Relaxed structures: P63/mmc LaSeF(10-10) on Ia-3 Mg3P2(100)

4 cells of LaSeF(10-10) on 1 of Mg3P2(100), with [2-423] along [001]; the film is strained by +3.3% and +0.6% in the plane and −0.9% along its normal. The learned potential PET-MAD placed the film on the substrate, for up to three pairs of terminations. DFT then relaxed up to 6 Å on each side of the interface, with the rest of the substrate held and the rest of the film rigid, and the same atoms of each slab alone.

The interface (40 F, 40 La, 96 Mg, 64 P and 40 Se atoms), relaxed in r2SCAN+rVV10:
280
Lattice="11.9685 0 0 0 11.9685 0 0 0 60.48" pbc="T T F"
Mg 1.485 1.611 7.804
Mg 4.47 10.342 7.8
P 2.983 11.966 8.678
P 0.35 3.331 8.819
P 5.632 8.647 8.83
P 8.976 5.99 9.186
Mg 10.392 4.217 10.073
Mg 7.565 7.767 10.069
Mg 4.261 1.356 10.43
Mg 1.698 4.597 10.418
Mg 4.291 7.371 10.424
Mg 1.712 10.609 10.43
Mg 0.852 1.823 10.864
Mg 7.656 4.766 10.891
Mg 10.297 7.209 10.893
Mg 5.124 10.152 10.871
P 5.912 0.278 11.87
P 2.979 2.977 11.855
P 9.076 2.985 11.875
P 0.076 5.738 11.9
P 5.911 6.229 11.905
P 3 8.988 11.855
P 8.88 8.987 11.876
P 0.073 11.697 11.872
Mg 10.562 1.402 13.143
Mg 4.61 4.517 13.149
Mg 7.386 10.569 13.141
Mg 1.372 7.45 13.151
Mg 7.442 1.782 13.343
Mg 10.511 10.192 13.345
Mg 10.22 4.593 13.419
Mg 7.734 7.379 13.421
Mg 4.261 1.326 13.491
Mg 1.722 10.645 13.491
Mg 1.426 4.266 13.573
Mg 4.558 7.702 13.574
P 8.976 0 14.592
P 2.992 5.984 14.592
P 5.702 2.992 14.875
P 11.686 2.992 14.875
P 0.283 8.976 14.875
P 6.267 8.976 14.875
P 2.992 0 15.158
P 8.976 5.984 15.158
Mg 1.438 1.75 16.235
Mg 7.422 4.234 16.235
Mg 10.531 7.735 16.235
Mg 4.546 10.218 16.235
Mg 10.218 1.361 16.313
Mg 4.234 4.624 16.313
Mg 1.75 7.345 16.313
Mg 7.735 10.608 16.313
Mg 4.624 1.438 16.625
Mg 10.608 4.546 16.625
Mg 7.345 7.422 16.625
Mg 1.361 10.531 16.625
P 0 0.283 17.867
P 2.992 2.992 17.867
P 8.976 2.992 17.867
P 5.984 5.702 17.867
P 0 6.267 17.867
P 2.992 8.976 17.867
P 8.976 8.976 17.867
P 5.984 11.686 17.867
Mg 7.345 1.438 19.109
Mg 1.361 4.546 19.109
Mg 4.624 7.422 19.109
Mg 10.608 10.531 19.109
Mg 1.75 1.361 19.421
Mg 7.735 4.624 19.421
Mg 10.218 7.345 19.421
Mg 4.234 10.608 19.421
Mg 10.531 1.75 19.499
Mg 4.546 4.234 19.499
Mg 1.438 7.735 19.499
Mg 7.422 10.218 19.499
P 8.976 0 20.577
P 2.992 5.984 20.577
P 0.283 2.992 20.859
P 6.267 2.992 20.859
P 5.702 8.976 20.859
P 11.686 8.976 20.859
P 2.992 0 21.142
P 8.976 5.984 21.142
Mg 4.546 1.75 22.22
Mg 10.531 4.234 22.22
Mg 7.422 7.735 22.22
Mg 1.438 10.218 22.22
Mg 7.735 1.361 22.297
Mg 1.75 4.624 22.297
Mg 4.234 7.345 22.297
Mg 10.218 10.608 22.297
Mg 1.361 1.438 22.61
Mg 7.345 4.546 22.61
Mg 10.608 7.422 22.61
Mg 4.624 10.531 22.61
P 5.984 0.283 23.851
P 2.992 2.992 23.851
P 8.976 2.992 23.851
P 0 5.702 23.851
P 5.984 6.267 23.851
P 2.992 8.976 23.851
P 8.976 8.976 23.851
P 0 11.686 23.851
Mg 10.608 1.438 25.093
Mg 4.624 4.546 25.093
Mg 1.361 7.422 25.093
Mg 7.345 10.531 25.093
Mg 4.234 1.361 25.406
Mg 10.218 4.624 25.406
Mg 7.735 7.345 25.406
Mg 1.75 10.608 25.406
Mg 7.422 1.75 25.483
Mg 1.438 4.234 25.483
Mg 4.546 7.735 25.483
Mg 10.531 10.218 25.483
P 8.976 0 26.561
P 2.992 5.984 26.561
P 5.702 2.992 26.843
P 11.686 2.992 26.843
P 0.283 8.976 26.843
P 6.267 8.976 26.843
P 2.992 0 27.126
P 8.976 5.984 27.126
Mg 10.529 7.724 28.067
Mg 7.395 4.277 28.195
Mg 7.663 10.694 28.223
Mg 10.216 1.325 28.271
Mg 1.441 1.733 28.331
Mg 4.254 4.615 28.326
Mg 1.775 7.394 28.275
Mg 4.517 10.159 28.391
Mg 7.346 7.458 28.543
Mg 4.642 1.394 28.607
Mg 10.562 4.513 28.572
Mg 1.385 10.529 28.662
P 8.985 9.032 29.702
P 3.055 2.97 29.823
P 6.022 5.811 29.818
P 11.9 6.256 29.755
P 11.916 0.28 29.88
P 2.92 8.903 29.947
P 6.013 11.65 29.852
P 8.925 3.035 29.975
Mg 1.662 4.779 30.612
Mg 4.284 7.096 30.974
Mg 10.608 10.469 31.011
Mg 10.254 7.475 31.098
Mg 7.22 1.346 31.181
Mg 10.396 1.53 31.303
Mg 7.383 10.187 31.293
Mg 7.239 4.369 31.355
Mg 1.368 7.738 31.601
Mg 4.001 3.643 32.059
P 2.814 5.844 32.63
F 6.931 9.037 32.731
P 9.023 11.934 32.765
P 11.405 8.777 32.852
P 6.198 2.871 33.007
F 2.854 2.561 33.397
F 11.498 5.303 33.616
F 5.575 11.429 33.598
Mg 11.055 10.982 34.027
Mg 8.235 2.006 34.099
La 4.332 1.094 34.623
La 1.415 4.24 34.565
La 10.334 6.905 34.835
La 6.975 9.983 34.817
Se 0.76 0.539 35.455
Se 9.767 3.587 35.631
Se 7.156 6.923 35.795
Se 4.056 9.839 35.953
Se 4.088 3.952 36.082
Se 1.107 6.876 36.094
Se 9.971 9.828 36.102
Se 7.053 0.881 36.165
F 3.939 0.903 37.019
F 0.988 3.761 36.99
La 7.055 3.948 37.112
La 4.146 6.943 37.081
La 1.133 9.863 37.139
La 10.051 0.878 37.219
F 10.074 6.741 37.182
F 7.017 9.861 37.226
La 2.596 2.442 38.305
F 5.612 5.464 38.333
La 8.511 8.305 38.332
La 5.461 11.334 38.336
F 11.601 11.369 38.341
F 8.561 2.428 38.37
La 11.609 5.328 38.351
F 2.609 8.36 38.359
Se 5.533 2.395 39.52
Se 11.557 2.37 39.514
Se 8.551 5.349 39.54
Se 2.566 5.354 39.523
Se 11.558 8.355 39.536
Se 2.548 11.369 39.52
Se 5.543 8.351 39.562
Se 8.569 11.366 39.568
F 2.56 2.372 40.736
F 11.537 5.364 40.736
F 8.545 8.357 40.736
F 5.552 11.349 40.736
La 8.548 2.372 40.755
La 5.556 5.364 40.755
La 2.564 8.356 40.755
La 11.54 11.348 40.755
La 4.057 0.875 41.934
La 1.065 3.867 41.934
La 10.042 6.859 41.934
La 7.05 9.851 41.934
F 10.044 0.875 41.953
F 7.052 3.867 41.953
F 4.06 6.86 41.953
F 1.068 9.852 41.953
Se 7.053 0.874 43.148
Se 4.061 3.866 43.148
Se 1.069 6.858 43.148
Se 10.046 9.85 43.148
Se 1.069 0.874 43.15
Se 10.046 3.866 43.15
Se 7.053 6.858 43.15
Se 4.061 9.85 43.15
F 4.056 0.876 44.344
F 1.064 3.868 44.344
F 10.041 6.86 44.344
F 7.048 9.853 44.344
La 10.044 0.875 44.363
La 7.052 3.868 44.363
La 4.06 6.86 44.363
La 1.068 9.852 44.363
La 2.561 2.371 45.541
La 11.538 5.363 45.541
La 8.546 8.355 45.541
La 5.553 11.347 45.541
F 8.548 2.372 45.56
F 5.556 5.364 45.56
F 2.564 8.356 45.56
F 11.54 11.348 45.56
Se 5.546 2.365 46.751
Se 11.547 2.382 46.754
Se 2.554 5.357 46.751
Se 8.555 5.375 46.754
Se 11.53 8.35 46.751
Se 5.563 8.367 46.754
Se 8.538 11.342 46.751
Se 2.571 11.359 46.754
F 2.557 2.369 47.946
F 11.533 5.361 47.946
F 8.541 8.353 47.946
F 5.549 11.345 47.946
La 8.548 2.364 47.972
La 5.556 5.357 47.972
La 2.564 8.349 47.972
La 11.54 11.341 47.972
La 4.051 0.874 49.171
F 10.046 0.873 49.159
La 1.059 3.867 49.171
F 7.054 3.865 49.159
F 4.062 6.857 49.159
La 10.035 6.859 49.171
F 1.07 9.849 49.159
La 7.043 9.851 49.171
Se 1.075 0.88 50.337
Se 7.043 0.859 50.337
Se 4.051 3.851 50.337
Se 10.052 3.873 50.337
Se 1.059 6.843 50.337
Se 7.059 6.865 50.337
Se 10.035 9.836 50.337
Se 4.067 9.857 50.337
La 10.035 0.879 51.502
La 7.043 3.871 51.502
La 4.051 6.864 51.502
La 1.059 9.856 51.502
F 8.534 2.373 52.689
F 5.542 5.365 52.689
F 2.55 8.357 52.689
F 11.526 11.349 52.689

The strained slab of P63/mmc LaSeF(10-10) alone (40 F, 40 La and 40 Se atoms), relaxed in r2SCAN+rVV10:
120
Lattice="11.9685 0 0 0 11.9685 0 0 0 33.6" pbc="T T F"
F 2.538 2.36 7.256
F 11.519 5.348 7.255
F 8.527 8.338 7.255
F 5.535 11.332 7.256
La 4.036 0.861 8.455
La 1.044 3.853 8.453
La 10.021 6.844 8.455
La 7.028 9.837 8.453
Se 1.031 0.847 9.584
Se 7.043 0.877 9.584
Se 10.006 3.84 9.584
Se 4.052 3.868 9.584
Se 7.015 6.832 9.584
Se 1.059 6.861 9.583
Se 4.022 9.825 9.584
Se 10.036 9.852 9.583
F 4.037 0.862 10.786
La 10.019 0.861 10.791
F 1.045 3.854 10.786
La 7.028 3.854 10.791
La 4.035 6.846 10.791
F 10.022 6.847 10.787
La 1.042 9.837 10.791
F 7.029 9.839 10.786
La 2.54 2.359 11.979
F 8.524 2.359 11.997
F 5.532 5.351 11.997
La 11.517 5.35 11.979
F 2.54 8.343 11.997
La 8.524 8.343 11.979
La 5.533 11.335 11.979
F 11.516 11.335 11.997
Se 5.539 2.366 13.185
Se 11.509 2.352 13.185
Se 8.517 5.344 13.185
Se 2.547 5.358 13.186
Se 5.525 8.336 13.185
Se 11.523 8.35 13.186
Se 2.533 11.329 13.185
Se 8.531 11.342 13.186
F 2.538 2.36 14.386
La 8.526 2.359 14.405
La 5.534 5.351 14.405
F 11.514 5.352 14.386
La 2.542 8.343 14.405
F 8.522 8.344 14.386
F 5.53 11.336 14.386
La 11.518 11.335 14.405
La 4.035 0.862 15.584
F 10.022 0.863 15.602
La 1.043 3.854 15.584
F 7.03 3.855 15.602
F 4.038 6.847 15.602
La 10.019 6.846 15.584
F 1.046 9.839 15.602
La 7.027 9.838 15.584
Se 1.047 0.861 16.8
Se 7.031 0.861 16.798
Se 4.039 3.853 16.798
Se 10.023 3.853 16.8
Se 1.047 6.845 16.798
Se 7.031 6.845 16.8
Se 4.039 9.838 16.8
Se 10.023 9.837 16.798
F 4.034 0.864 17.993
La 10.022 0.863 18.012
F 1.042 3.856 17.993
La 7.03 3.855 18.012
La 4.038 6.847 18.012
F 10.018 6.848 17.993
La 1.046 9.839 18.012
F 7.026 9.84 17.993
La 2.539 2.358 19.191
F 8.526 2.359 19.21
F 5.534 5.351 19.21
La 11.515 5.35 19.191
F 2.542 8.343 19.21
La 8.523 8.342 19.191
La 5.531 11.334 19.191
F 11.518 11.335 19.21
Se 5.524 2.353 20.401
Se 11.525 2.37 20.404
Se 2.531 5.345 20.401
Se 8.533 5.362 20.404
Se 11.508 8.337 20.401
Se 5.54 8.354 20.404
Se 2.548 11.346 20.404
Se 8.516 11.329 20.401
F 2.534 2.356 21.596
La 8.526 2.352 21.622
La 5.534 5.344 21.622
F 11.511 5.348 21.596
La 2.542 8.336 21.622
F 8.519 8.34 21.596
F 5.527 11.332 21.596
La 11.518 11.328 21.622
La 4.029 0.862 22.82
F 10.024 0.86 22.809
La 1.037 3.854 22.82
F 7.032 3.852 22.809
F 4.04 6.844 22.809
La 10.013 6.846 22.82
F 1.048 9.836 22.809
La 7.021 9.838 22.82
Se 7.021 0.847 23.987
Se 1.053 0.868 23.987
Se 4.029 3.839 23.987
Se 10.029 3.86 23.987
Se 1.036 6.831 23.987
Se 7.037 6.852 23.987
Se 4.045 9.844 23.987
Se 10.013 9.823 23.987
La 10.013 0.867 25.152
La 7.021 3.859 25.152
La 4.029 6.851 25.152
La 1.036 9.843 25.152
F 8.512 2.36 26.339
F 5.52 5.352 26.339
F 2.528 8.344 26.339
F 11.504 11.336 26.339
